Relaxed structures from a DFT study of these cases:
- an O vacancy with added F near the interface of amorphous Al2O3 on amorphous In3GaZn2O8
- an O vacancy near the interface of amorphous Al2O3 on amorphous In3GaZn2O8

They can include metastable forms and reference structures, such as a clean host or a free molecule. Learned potentials proposed many of the starting structures, and made any amorphous part.

A periodic cell (Al52FGa10In30O157Zn20, charge +1), relaxed in HSE06:
270
Lattice="11 0 0 0 11 0 0 0 26.1985" pbc="T T T"
O 0.351 10.046 0.212
O 7.544 9.458 0.269
In 8.235 3.517 0.417
O 5.435 7.135 0.37
In 2.589 3.716 0.643
Zn 3.627 0.32 0.741
Zn 6.92 0.228 0.76
O 9.212 5.173 1.006
Ga 5.722 5.299 0.982
O 6.057 3.223 1.097
In 3.434 7.441 1.103
O 1.302 7.694 1.143
In 9.393 9.083 1.096
O 3.868 5.198 1.404
In 0.087 5.99 1.407
Zn 0.077 2.374 1.608
O 9.206 2.24 1.697
O 3.285 9.655 1.729
O 3.324 2.013 1.903
Zn 1.349 9.717 1.955
O 1.054 3.946 2.261
O 5.875 0.134 2.4
O 9.47 7.471 2.404
O 0.891 0.778 2.587
O 8.884 10.486 2.596
In 5.401 2.132 2.732
O 6.519 5.731 2.67
Zn 8.463 5.717 2.721
O 3.938 7.249 3.131
Zn 4.148 5.148 3.412
Ga 10.352 0.072 3.524
Ga 2.38 1.53 3.483
Zn 8.902 2.683 3.538
O 0.581 6.473 3.596
O 0.267 9.42 3.634
In 4.266 9.429 3.57
O 7.183 1.942 3.943
O 9.442 4.48 4.005
O 4.769 3.48 4.144
Ga 10.22 7.71 4.105
In 7.273 10.699 4.148
O 6.147 8.934 4.178
O 3.529 0.314 4.292
In 0.661 4.408 4.295
Zn 2.326 7.067 4.269
O 10.054 1.464 4.635
In 6.445 6.9 4.555
O 2.687 5.238 4.82
O 1.786 2.559 4.899
O 8.548 7.126 4.989
O 2.935 8.664 5.208
Zn 1.192 9.476 5.385
In 6.308 2.858 5.61
O 6.87 4.971 5.649
O 8.817 10.172 5.612
O 10.843 8.081 5.886
Zn 4.336 0.492 6.041
O 6.357 0.503 6.002
In 8.966 4.959 6.044
O 5.169 6.891 6.211
In 3.087 3.884 6.253
O 0.116 4.841 6.265
In 9.162 1.037 6.51
Zn 1.148 1.596 6.554
O 4.497 2.381 6.605
O 8.105 2.936 6.765
In 8.891 8.389 6.821
O 1.142 10.648 6.869
Zn 0.366 6.552 7.059
In 3.873 8.174 7.07
Zn 5.87 5.443 7.285
O 10.583 2.051 7.525
O 9.339 6.39 7.636
O 4.355 10.21 7.56
O 2.111 2.826 7.8
O 1.769 7.733 7.864
O 7.182 8.745 7.937
In 6.464 10.755 7.999
O 4.166 4.7 8.06
Ga 0.891 9.443 8.205
O 8.373 0.548 8.451
In 4.013 2.516 8.7
O 10.155 9.096 8.779
O 5.987 1.721 8.938
In 7.82 2.78 8.863
O 6.795 4.877 8.942
O 4.412 7.878 9.13
In 0.36 2.995 9.163
Zn 8.65 5.58 9.266
In 3.914 9.983 9.713
O 9.433 3.841 9.765
Zn 2.161 7.498 9.839
In 6.543 8.025 9.763
O 1.802 9.607 9.804
O 3.354 0.964 9.905
In 4.743 5.302 10.011
In 9.298 0.125 10.248
O 6.017 10.028 10.202
O 10.965 1.255 10.337
Ga 10.074 8.055 10.349
O 8.444 7.16 10.447
O 1.745 3.819 10.468
Zn 1.637 0.445 10.676
O 4.563 3.322 10.697
O 0.44 6.912 10.675
O 7.994 1.721 10.94
Zn 5.955 1.828 10.912
O 3.141 6.349 11.062
O 5.939 6.56 11.22
O 9.755 9.497 11.539
Ga 2.962 2.938 11.621
In 1.356 5.388 11.925
O 3.613 9.455 11.916
In 9.158 2.999 12.047
Zn 5.484 10.271 12.196
O 2.198 1.406 12.315
Zn 7.766 6.439 12.258
In 4.42 7.466 12.369
O 5.452 1.095 12.572
O 10.785 4.047 12.561
O 7.825 4.56 12.759
O 2.927 4.223 12.919
O 6.074 8.665 12.958
O 10.155 1.416 13.321
Ga 9.858 8.925 13.324
Ga 0.966 1.513 13.641
O 8.543 7.636 13.598
In 2.479 9.486 13.689
O 0.588 8.455 13.774
O 0.872 5.753 14.042
O 3.334 7.567 14.053
Ga 6.129 1.586 14.168
Al 7.259 4.057 14.344
Al 0.034 4.259 14.279
O 7.839 2.348 14.36
O 5.581 3.395 14.431
O 1.431 0.021 14.612
Zn 3.81 4.177 14.552
In 7.059 8.877 14.706
O 1.05 2.925 14.828
O 9.319 9.95 14.801
Al 0.73 7.167 14.999
O 6.306 10.936 15.055
In 9.324 1.114 15.225
O 9.63 4.493 15.322
O 7.203 5.488 15.465
O 10.148 7.333 15.849
O 3.083 9.405 15.785
O 4.024 5.756 15.911
Al 3.619 7.656 15.885
Al 8.919 6.029 15.951
O 5.595 7.706 15.979
O 1.907 6.931 16.263
Al 9.71 9.03 16.329
Al 1.855 10.555 16.331
F 5.096 1.609 16.413
O 3.021 3.549 16.452
Al 5.698 5.874 16.468
Al 1.276 2.651 16.647
O 8.002 8.556 16.646
Al 6.335 0.278 16.843
O 8.153 0.39 16.839
O 10.461 2.117 16.751
Al 2.375 5.27 16.776
O 0.274 9.74 16.921
O 2.124 1.151 16.983
O 0.718 4.391 17.081
Al 9.866 3.809 17.194
Al 4.414 2.961 17.348
O 5.651 4.207 17.426
O 8.143 3.1 17.463
Al 6.474 8.272 17.538
O 5.528 9.884 17.54
O 8.942 5.382 17.6
O 3.874 7.756 17.939
Al 7.324 4.567 18.034
O 6.611 6.422 17.966
Al 8.212 1.525 18.169
O 2.545 10.241 18.29
Al 4.062 9.423 18.401
O 6.513 1.196 18.512
O 2.583 5.351 18.535
Al 0.798 9.596 18.677
O 4.047 2.035 18.817
O 1.392 2.62 18.817
Al 2.399 1.076 18.913
O 10.14 3.558 19.085
Al 1.107 4.417 19.111
Al 2.77 6.998 19.102
O 1.321 7.982 19.2
O 6.723 8.487 19.296
O 10.129 9.111 19.279
O 0.641 0.258 19.43
O 9.239 1.02 19.466
Al 10.811 1.949 19.532
O 0.05 5.778 19.499
Al 7.203 6.8 19.702
Al 5.451 1.689 19.827
O 7.519 4.744 19.811
Al 9.426 5.068 19.905
Al 10.632 7.456 19.936
O 8.902 6.832 20.045
O 4.438 9.505 20.153
Al 9.434 10.412 20.236
Al 6.23 9.738 20.486
O 3.496 6.76 20.715
O 2.755 0.699 20.76
O 1.81 4.293 20.923
O 6.003 6.353 20.935
O 5.813 0.474 21.049
O 6.042 2.898 20.981
O 7.928 10.07 20.993
Al 0.993 0.225 21.322
O 0.331 1.94 21.252
Al 6.249 4.632 21.303
O 1.748 9.578 21.456
Al 3.439 10.167 21.513
O 9.796 4.637 21.601
Al 2.906 5.431 21.695
O 0.027 7.37 21.672
O 10.35 10.538 21.704
Al 4.896 7.45 21.809
Al 1.31 3.064 22.082
O 6.125 8.779 22.054
Al 6.592 1.656 22.274
O 4.351 4.551 22.265
Al 1.54 8.076 22.418
Al 0.042 5.717 22.501
O 3.519 8.46 22.607
Al 7.592 9.584 22.647
O 8.202 2.334 22.727
O 7.19 4.864 22.843
O 1.836 6.283 22.819
Al 8.843 4.153 23.012
O 2.684 2.439 23.054
O 3.994 10.939 23.15
O 0.566 4.033 23.32
O 6.983 0.089 23.447
O 1.018 0.356 23.391
Al 10.483 10.068 23.371
Al 4.125 3.325 23.496
O 8.995 8.944 23.474
O 5.553 2.284 23.641
O 5.062 6.739 23.584
Al 2.64 0.831 23.789
O 9.736 5.868 23.755
O 0.669 8.779 23.886
Al 6.487 5.843 24.145
Al 4.071 8.08 24.235
Al 8.648 1.608 24.286
Al 5.388 10.9 24.261
Al 9.222 7.402 24.389
O 9.861 0.356 24.568
O 9.364 3.366 24.654
O 7.489 7.181 24.77
O 5.329 9.207 24.831
Al 0.105 3.802 24.978
Al 0.572 0.56 25.341
O 4.019 3.379 25.28
O 2.76 8.012 25.351
O 2.392 0.528 25.476
Al 5.692 2.59 25.546
O 6.462 4.684 25.481
O 7.463 1.807 25.606
Al 0.95 8.391 25.634
O 5.195 0.783 25.803
O 10.199 7.748 25.812
Al 6.504 8.268 25.78
O 0.53 2.286 25.853
O 1.025 4.915 25.977

A periodic cell (Al52Ga10In30O158Zn20), relaxed in r2SCAN:
270
Lattice="11 0 0 0 11 0 0 0 26.1985" pbc="T T T"
O 0.352 10.058 0.217
O 7.545 9.471 0.273
In 8.223 3.528 0.407
O 5.446 7.127 0.392
In 2.557 3.715 0.632
Zn 6.928 0.246 0.773
Zn 3.625 0.322 0.75
O 9.184 5.198 1.006
Ga 5.709 5.282 0.989
O 6.029 3.226 1.108
In 3.435 7.44 1.119
In 9.406 9.107 1.099
O 1.301 7.721 1.163
O 3.847 5.203 1.411
In 0.069 6.016 1.413
Zn 0.056 2.379 1.625
O 9.186 2.238 1.696
O 3.282 9.664 1.733
O 3.312 2.02 1.901
Zn 1.346 9.729 1.967
O 1.033 3.954 2.261
O 5.866 0.121 2.404
O 9.452 7.481 2.417
O 0.881 0.781 2.592
O 8.878 10.513 2.597
O 6.504 5.709 2.685
Zn 8.444 5.725 2.732
In 5.371 2.13 2.753
O 3.951 7.256 3.158
Zn 4.15 5.172 3.418
Ga 2.369 1.544 3.484
Zn 8.89 2.711 3.532
Ga 10.341 0.077 3.554
O 0.58 6.493 3.608
O 0.261 9.425 3.641
In 4.28 9.455 3.575
O 7.175 1.959 3.938
O 9.434 4.499 4.012
Ga 10.206 7.718 4.125
O 4.744 3.503 4.168
O 6.157 8.936 4.204
In 7.277 10.709 4.157
O 3.563 0.361 4.287
In 0.656 4.42 4.306
Zn 2.32 7.099 4.29
O 10.046 1.501 4.632
In 6.427 6.895 4.572
O 2.679 5.267 4.817
O 1.783 2.573 4.9
O 8.544 7.129 5.012
O 2.94 8.702 5.214
Zn 1.183 9.484 5.395
In 6.307 2.87 5.626
O 8.856 10.173 5.59
O 6.858 4.988 5.662
O 10.85 8.084 5.901
O 6.366 0.508 6.014
Zn 4.329 0.505 6.059
In 8.965 4.968 6.074
In 3.106 3.907 6.25
O 5.144 6.896 6.239
O 0.124 4.849 6.29
In 9.156 1.046 6.515
Zn 1.159 1.605 6.546
O 4.503 2.385 6.621
O 8.105 2.952 6.779
In 8.891 8.404 6.855
O 1.136 10.665 6.871
Zn 0.382 6.559 7.082
In 3.876 8.218 7.105
Zn 5.868 5.462 7.311
O 10.591 2.067 7.508
O 4.323 10.264 7.593
O 9.353 6.401 7.664
O 2.111 2.833 7.78
O 1.775 7.753 7.87
O 7.156 8.744 7.957
In 6.441 10.769 8.041
O 4.161 4.717 8.072
Ga 0.895 9.463 8.219
O 8.368 0.557 8.447
In 3.997 2.525 8.722
O 10.147 9.108 8.77
In 7.784 2.781 8.893
O 6.803 4.857 8.939
O 5.955 1.711 8.984
In 0.357 3.011 9.156
O 4.394 7.945 9.181
Zn 8.647 5.584 9.286
O 9.426 3.847 9.774
Zn 2.205 7.513 9.841
In 6.545 8.076 9.839
O 1.786 9.619 9.833
In 3.923 10.039 9.805
O 3.281 1.008 9.948
In 4.753 5.271 10.042
O 6.047 10.099 10.242
In 9.25 0.109 10.272
Ga 10.1 8.052 10.345
O 10.902 1.285 10.353
O 1.782 3.793 10.44
O 8.46 7.174 10.444
O 0.463 6.896 10.626
Zn 1.555 0.436 10.687
O 4.576 3.298 10.726
O 7.949 1.712 10.948
Zn 5.94 1.81 11.011
O 3.156 6.35 11.066
O 5.971 6.518 11.211
O 9.794 9.492 11.539
Ga 2.961 2.866 11.625
In 1.373 5.371 11.907
O 3.665 9.476 11.94
In 9.169 2.988 12.021
Zn 7.804 6.431 12.243
O 2.145 1.353 12.323
In 4.457 7.459 12.371
Zn 5.527 10.324 12.382
O 10.802 4.037 12.536
O 5.35 1.147 12.691
O 7.872 4.563 12.714
O 6.168 8.624 12.832
O 2.89 4.183 12.89
O 10.096 1.405 13.304
Ga 9.9 8.915 13.328
Ga 0.909 1.485 13.647
O 8.605 7.595 13.581
O 0.629 8.418 13.738
In 2.49 9.498 13.681
O 0.906 5.734 14.033
O 3.357 7.562 14.048
O 5.535 3.586 14.276
Al 7.227 4.089 14.282
Al 0.037 4.255 14.26
Ga 5.949 1.66 14.371
O 7.735 2.37 14.42
Zn 3.765 4.241 14.525
O 1.38 10.994 14.612
In 7.099 8.801 14.666
O 1.046 2.913 14.799
O 9.372 9.923 14.804
O 6.419 10.77 14.933
Al 0.76 7.148 14.992
In 9.231 1.103 15.208
O 9.658 4.495 15.328
O 7.234 5.511 15.429
O 10.19 7.315 15.846
O 3.087 9.401 15.774
O 4.028 5.762 15.916
Al 3.638 7.648 15.887
O 5.611 7.684 15.95
Al 8.933 6.035 15.959
O 5.251 1.593 16.158
O 1.924 6.921 16.267
Al 9.731 9.009 16.334
Al 1.85 10.544 16.321
O 3.035 3.533 16.416
Al 5.718 5.84 16.439
Al 1.289 2.646 16.606
O 8.047 8.458 16.644
Al 6.294 0.245 16.719
O 10.469 2.1 16.722
O 8.137 0.329 16.834
Al 2.407 5.247 16.779
O 0.291 9.72 16.928
O 2.114 1.141 16.961
O 0.733 4.376 17.082
Al 4.506 2.832 17.164
Al 9.864 3.776 17.177
O 5.67 4.182 17.372
O 8.154 3.052 17.495
Al 6.493 8.258 17.513
O 5.536 9.848 17.495
O 8.935 5.353 17.605
O 3.88 7.755 17.928
Al 7.315 4.522 18.029
O 6.6 6.407 17.964
Al 8.172 1.459 18.169
O 2.558 10.238 18.283
Al 4.08 9.426 18.377
O 2.587 5.349 18.54
O 6.51 1.101 18.556
O 4.071 1.994 18.718
Al 0.81 9.591 18.673
O 1.407 2.609 18.826
Al 2.431 1.088 18.869
O 10.163 3.556 19.082
Al 1.104 4.409 19.087
Al 2.777 6.997 19.09
O 1.332 7.985 19.214
O 6.746 8.495 19.282
O 10.13 9.105 19.277
O 0.649 0.246 19.428
O 9.248 1.011 19.457
Al 10.818 1.941 19.513
O 0.052 5.781 19.487
Al 7.202 6.8 19.681
Al 5.425 1.669 19.8
O 7.517 4.724 19.809
Al 9.428 5.06 19.881
Al 10.632 7.453 19.931
O 8.899 6.826 20.047
O 4.448 9.496 20.14
Al 9.439 10.41 20.231
Al 6.242 9.752 20.463
O 2.777 0.717 20.743
O 3.496 6.768 20.713
O 1.798 4.298 20.924
O 6.005 6.356 20.926
O 6.013 2.892 20.965
O 7.928 10.099 21.002
O 5.769 0.469 21.075
Al 1.003 0.226 21.292
O 0.326 1.931 21.251
Al 6.25 4.628 21.275
O 1.771 9.596 21.467
Al 3.468 10.193 21.499
O 9.796 4.637 21.593
Al 2.903 5.434 21.683
O 0.033 7.376 21.671
O 10.364 10.528 21.702
Al 4.9 7.456 21.797
O 6.131 8.784 22.048
Al 1.305 3.06 22.076
Al 6.566 1.662 22.258
O 4.346 4.555 22.257
Al 1.554 8.082 22.412
Al 0.045 5.717 22.495
O 3.528 8.46 22.612
Al 7.595 9.587 22.647
O 8.189 2.322 22.711
O 7.189 4.856 22.829
O 1.843 6.284 22.824
Al 8.836 4.13 22.989
O 2.68 2.431 23.051
O 3.992 10.937 23.17
O 0.564 4.027 23.322
O 1.004 0.36 23.427
Al 10.491 10.075 23.375
O 6.992 0.092 23.471
Al 4.115 3.332 23.488
O 8.999 8.943 23.481
O 5.549 2.297 23.642
O 5.071 6.734 23.586
Al 2.636 0.83 23.803
O 9.747 5.865 23.763
O 0.677 8.779 23.89
Al 6.496 5.835 24.136
Al 4.076 8.069 24.235
Al 8.61 1.58 24.276
Al 5.388 10.889 24.277
Al 9.228 7.399 24.395
O 9.844 0.354 24.584
O 9.344 3.359 24.645
O 7.496 7.17 24.784
O 5.332 9.196 24.845
Al 0.08 3.825 24.975
Al 0.561 0.581 25.35
O 4.003 3.391 25.276
O 2.765 8.007 25.358
O 2.387 0.554 25.5
Al 5.676 2.596 25.547
O 6.457 4.668 25.474
O 7.446 1.804 25.618
Al 0.957 8.394 25.637
O 5.183 0.786 25.812
O 10.207 7.742 25.824
Al 6.512 8.262 25.796
O 0.523 2.313 25.868
O 1 4.952 25.97

A periodic cell (Al52FGa10In30O158Zn20, net moment 1 μB), relaxed in r2SCAN:
271
Lattice="11 0 0 0 11 0 0 0 26.1985" pbc="T T T"
O 0.368 10.097 0.227
In 8.325 3.51 0.342
O 7.535 9.46 0.265
In 2.615 3.74 0.601
Zn 3.608 0.338 0.734
O 5.591 7.157 0.663
Zn 6.877 0.203 0.802
Ga 5.774 5.255 1.042
O 5.995 3.185 1.126
O 9.265 5.175 1.083
In 3.5 7.447 1.095
In 9.392 9.132 1.108
O 1.342 7.742 1.179
O 3.893 5.209 1.412
In 0.12 6.04 1.418
Zn 0.087 2.462 1.591
O 9.224 2.25 1.718
O 3.295 9.685 1.725
O 3.327 2.035 1.897
Zn 1.361 9.721 1.958
O 1.092 3.988 2.275
O 9.423 7.521 2.449
O 5.846 0.101 2.457
O 0.886 0.823 2.556
O 8.864 10.54 2.598
Zn 8.468 5.733 2.743
In 5.369 2.135 2.771
O 6.529 5.609 2.791
O 3.947 7.272 3.17
Zn 4.146 5.18 3.409
Ga 10.36 0.127 3.48
Ga 2.368 1.56 3.453
Zn 8.896 2.728 3.529
O 0.574 6.528 3.628
O 0.263 9.465 3.64
In 4.294 9.47 3.557
O 7.186 1.968 3.942
O 9.456 4.496 4.048
Ga 10.197 7.752 4.131
In 7.276 10.694 4.148
O 4.72 3.507 4.211
O 3.532 0.367 4.288
In 0.662 4.453 4.304
Zn 2.324 7.133 4.283
O 6.142 8.929 4.266
O 10.069 1.49 4.638
In 6.418 6.882 4.581
O 2.678 5.295 4.817
O 1.794 2.586 4.885
O 8.54 7.11 5.042
O 2.937 8.734 5.231
Zn 1.18 9.515 5.388
In 6.327 2.868 5.629
O 8.817 10.137 5.599
O 6.856 4.977 5.724
O 10.846 8.111 5.909
Zn 4.323 0.509 6.038
O 6.361 0.516 5.994
In 8.978 4.989 6.078
In 3.155 3.889 6.182
O 0.145 4.856 6.31
O 5.133 6.893 6.269
In 9.154 1.006 6.473
Zn 1.15 1.627 6.482
O 4.516 2.378 6.63
O 8.16 2.939 6.764
In 8.877 8.387 6.863
O 1.04 10.711 6.868
Zn 0.404 6.579 7.066
In 3.891 8.26 7.115
Zn 5.847 5.467 7.335
O 10.591 2.15 7.431
O 4.295 10.305 7.598
O 2.097 2.815 7.735
O 9.377 6.409 7.676
O 1.784 7.786 7.86
O 7.149 8.723 7.973
In 6.439 10.753 7.997
O 4.153 4.701 8.087
Ga 0.907 9.482 8.221
O 8.38 0.556 8.386
In 3.992 2.535 8.711
O 10.16 9.138 8.796
O 5.949 1.703 8.923
In 7.772 2.763 8.868
O 6.812 4.821 8.927
In 0.369 3.05 9.144
O 4.373 8.025 9.223
Zn 8.636 5.586 9.271
O 9.428 3.833 9.718
Zn 2.279 7.51 9.809
O 1.819 9.644 9.826
In 6.56 8.155 9.903
In 3.964 10.094 9.866
O 3.276 1.062 10.001
In 4.81 5.201 10.077
In 9.249 0.056 10.2
O 10.891 1.268 10.228
O 6.09 10.203 10.165
Ga 10.151 8.042 10.348
O 1.854 3.759 10.381
O 8.497 7.193 10.414
O 0.526 6.895 10.602
Zn 1.521 0.42 10.665
O 4.625 3.24 10.722
Zn 5.939 1.597 10.932
O 7.948 1.649 10.883
O 3.199 6.319 11.048
O 6.007 6.513 11.162
O 9.848 9.509 11.523
Ga 2.995 2.766 11.586
In 9.155 2.941 11.939
In 1.418 5.323 11.851
O 3.713 9.535 11.995
Zn 7.856 6.401 12.164
O 2.05 1.324 12.3
In 4.482 7.482 12.311
O 10.827 3.973 12.39
O 7.879 4.532 12.571
O 5.269 1.234 12.694
O 6.211 8.606 12.717
O 2.895 4.107 12.842
Zn 5.478 10.362 12.864
O 9.966 1.371 13.304
Ga 9.891 8.978 13.315
O 8.664 7.587 13.494
Ga 0.786 1.432 13.602
In 2.421 9.445 13.623
O 0.588 8.371 13.713
O 0.865 5.67 13.984
O 3.357 7.504 13.986
Al 10.927 4.219 14.123
Ga 5.871 2.022 14.23
O 5.644 3.873 14.245
Al 7.482 4.216 14.27
O 7.686 2.412 14.422
Zn 3.812 4.46 14.396
O 1.296 10.942 14.547
In 7.118 8.557 14.609
O 0.905 2.887 14.714
O 6.379 10.534 14.719
O 9.376 9.921 14.842
O 9.395 4.518 14.939
Al 0.713 7.086 14.937
In 9.07 1.068 15.277
O 7.241 5.695 15.337
O 3.04 9.376 15.679
O 10.171 7.247 15.847
Al 3.615 7.63 15.837
O 5.216 1.58 15.95
O 4.014 5.768 15.901
Al 8.94 5.95 15.922
O 5.595 7.668 15.91
O 1.888 6.886 16.203
Al 1.805 10.518 16.246
O 2.968 3.532 16.252
Al 9.74 8.951 16.331
Al 6.155 0.104 16.382
Al 5.738 5.849 16.378
Al 1.173 2.654 16.485
O 8.049 8.469 16.631
O 10.35 2.105 16.66
Al 2.333 5.196 16.688
O 7.807 0.459 16.907
O 1.988 1.141 16.857
O 0.279 9.703 16.915
Al 4.494 2.884 16.95
O 0.618 4.332 17.041
O 5.695 4.188 17.22
O 5.455 9.8 17.338
Al 9.707 3.557 17.448
O 8.851 5.151 17.496
Al 6.497 8.266 17.478
O 7.988 2.896 17.872
O 3.839 7.748 17.85
O 6.59 6.411 17.955
Al 7.221 4.473 18.123
O 2.581 10.249 18.167
Al 4.075 9.405 18.336
O 4.099 2.059 18.428
O 2.524 5.301 18.441
Al 7.833 1.292 18.574
Al 0.831 9.608 18.647
Al 2.477 1.122 18.687
O 1.375 2.576 18.788
Al 2.705 6.956 18.939
O 6.259 0.542 19.056
Al 1.086 4.367 19.079
O 1.316 7.984 19.135
O 9.419 0.763 19.209
O 10.145 3.483 19.223
O 6.772 8.557 19.235
O 10.15 9.063 19.239
O 0.83 0.2 19.543
Al 10.855 1.832 19.525
O 0.004 5.73 19.494
Al 7.187 6.835 19.685
Al 4.959 1.591 19.932
O 7.455 4.795 19.879
Al 10.65 7.432 19.886
Al 9.383 5.029 20.026
O 8.902 6.825 20.052
O 4.487 9.39 20.142
Al 9.464 10.321 20.222
Al 6.326 10.04 20.26
O 3.296 0.894 20.39
F 7.73 1.92 20.51
O 3.404 6.798 20.542
O 5.609 3.001 20.902
O 1.836 4.313 20.885
O 5.897 6.459 20.872
O 7.948 10.178 21.018
O 0.419 1.905 21.262
Al 6.043 4.724 21.315
Al 4.778 7.812 21.29
Al 0.947 0.196 21.429
O 5.574 0.449 21.374
Al 3.783 10.533 21.474
Al 2.911 5.517 21.642
O 0.156 7.455 21.597
O 2.074 9.837 21.561
O 9.772 4.65 21.714
O 10.402 10.403 21.702
Al 6.617 1.873 21.986
O 6.104 8.833 21.976
Al 1.366 3.094 22.073
O 4.322 4.676 22.289
Al 1.694 8.183 22.402
Al 0.094 5.769 22.541
O 3.593 8.249 22.602
Al 7.559 9.514 22.609
O 7.146 4.838 22.813
O 1.851 6.334 22.783
O 8.168 2.26 22.882
O 2.764 2.386 22.959
Al 8.757 3.991 23.022
O 0.674 4.065 23.32
O 3.953 10.9 23.28
O 0.976 0.42 23.431
Al 4.174 3.346 23.45
O 8.998 8.887 23.423
Al 10.46 10.007 23.408
O 5.636 2.346 23.59
O 7.088 10.911 23.664
O 9.972 6.032 23.838
Al 2.622 0.852 23.861
O 0.735 8.814 23.872
Al 6.551 5.757 24.236
O 5.016 6.466 24.166
Al 4.114 7.908 24.229
Al 8.313 1.151 24.253
Al 5.401 10.793 24.3
Al 9.254 7.434 24.449
O 9.804 0.262 24.59
O 9.353 3.637 24.678
O 7.552 7.125 24.834
O 5.325 9.105 24.851
Al 0.081 3.941 24.953
O 4.035 3.356 25.243
Al 0.497 0.634 25.356
O 2.783 8.037 25.361
O 2.326 0.653 25.544
Al 5.71 2.577 25.541
O 6.608 4.595 25.572
Al 0.997 8.431 25.643
O 7.46 1.742 25.683
O 5.18 0.756 25.794
O 0.431 2.371 25.829
Al 6.514 8.2 25.815
O 10.234 7.826 25.859
O 1.074 4.985 25.981
